Relaxed structures: Im-3m Na(100) on P4/mmm PdHg(111)

2 cells of Na(100) on 2 of PdHg(111), with [001] along [1-10]; the film is strained by +4.1% and +2.4% in the plane and −3.9% along its normal. The learned potential PET-MAD placed the film on the substrate, for up to three pairs of terminations. DFT then relaxed up to 6 Å on each side of the interface, with the rest of the substrate held and the rest of the film rigid, and the same atoms of each slab alone.

The interface (Hg14Na12Pd14), relaxed in r2SCAN+rVV10:
40
Lattice="4.2849 0 0 0 8.7086 0 0 0 35.84" pbc="T T F"
Hg 0.003 0.673 6.518
Hg 2.145 5.027 6.518
Pd 2.144 2.102 7.633
Pd 0.002 6.456 7.633
Hg 0.002 3.726 8.376
Hg 2.145 8.081 8.376
Pd 0.003 0.97 9.401
Pd 2.145 5.324 9.401
Hg 2.143 2.625 10.346
Hg 0.001 6.979 10.346
Pd 0.002 4.244 11.248
Pd 2.144 8.598 11.248
Hg 0 1.512 12.17
Hg 2.142 5.867 12.17
Pd 2.142 3.162 13.103
Pd 0 7.517 13.103
Hg 2.142 0.449 14.056
Hg 4.284 4.793 14.067
Pd 4.284 2.072 14.991
Pd 2.141 6.412 14.978
Hg 4.283 8.03 15.842
Hg 2.141 3.692 15.89
Pd 2.139 1.027 16.83
Pd 4.282 5.376 16.868
Hg 4.281 2.646 17.942
Hg 2.139 6.993 17.919
Pd 2.14 4.282 18.549
Pd 4.279 8.651 18.459
Na 2.129 1.301 19.71
Na 0.005 5.932 19.718
Na 4.249 3.319 21.055
Na 4.242 8.316 21.644
Na 2.106 5.643 23.2
Na 2.098 1.638 23.65
Na 4.241 3.682 25.704
Na 4.241 8.036 25.704
Na 2.087 1.49 27.704
Na 2.087 5.844 27.704
Na 4.23 3.671 29.712
Na 4.23 8.025 29.712

The strained slab of Im-3m Na(100) alone (Na12), relaxed in r2SCAN+rVV10:
12
Lattice="4.2849 0 0 0 8.7086 0 0 0 23.04" pbc="T T F"
Na 2.091 1.465 6.071
Na 2.092 5.815 6.071
Na 4.234 3.639 8.166
Na 4.234 7.994 8.163
Na 2.092 1.459 10.31
Na 2.092 5.816 10.31
Na 4.236 3.636 12.521
Na 4.236 7.99 12.521
Na 2.082 1.444 14.521
Na 2.082 5.798 14.521
Na 4.224 3.625 16.529
Na 4.224 7.979 16.529

The interface (Hg14Na12Pd14), relaxed in r2SCAN+rVV10:
40
Lattice="4.2849 0 0 0 8.7086 0 0 0 38.4" pbc="T T F"
Pd 0.001 3.157 7.697
Pd 2.143 7.512 7.697
Hg 0.001 0.474 8.126
Hg 2.143 4.829 8.126
Pd 2.142 2.033 9.252
Pd 0 6.387 9.252
Hg 0 3.726 10.271
Hg 2.142 8.081 10.271
Pd 0 0.975 11.152
Pd 2.143 5.329 11.152
Hg 2.142 2.587 12.059
Hg 4.284 6.941 12.059
Pd 0 4.217 13.005
Pd 2.142 8.571 13.005
Hg 0 1.512 13.938
Hg 2.142 5.867 13.938
Pd 2.142 3.154 14.856
Pd 0 7.488 14.861
Hg 2.142 0.408 15.757
Hg 4.284 4.77 15.819
Pd 4.284 2.067 16.722
Pd 2.141 6.419 16.727
Hg 2.141 3.687 17.729
Hg 4.283 8.026 17.748
Pd 2.14 0.99 18.438
Pd 4.283 5.306 18.608
Hg 2.14 6.929 19.565
Hg 4.282 2.345 19.677
Na 2.139 4.214 20.728
Na 2.135 0.683 21.252
Na 4.282 6.684 21.823
Na 4.283 2.683 22.98
Na 2.153 0.174 24.743
Na 2.146 5.02 24.667
Na 0.009 2.571 26.971
Na 0.009 6.926 26.971
Na 2.14 0.379 28.972
Na 2.14 4.734 28.972
Na 4.283 2.561 30.98
Na 4.283 6.915 30.98
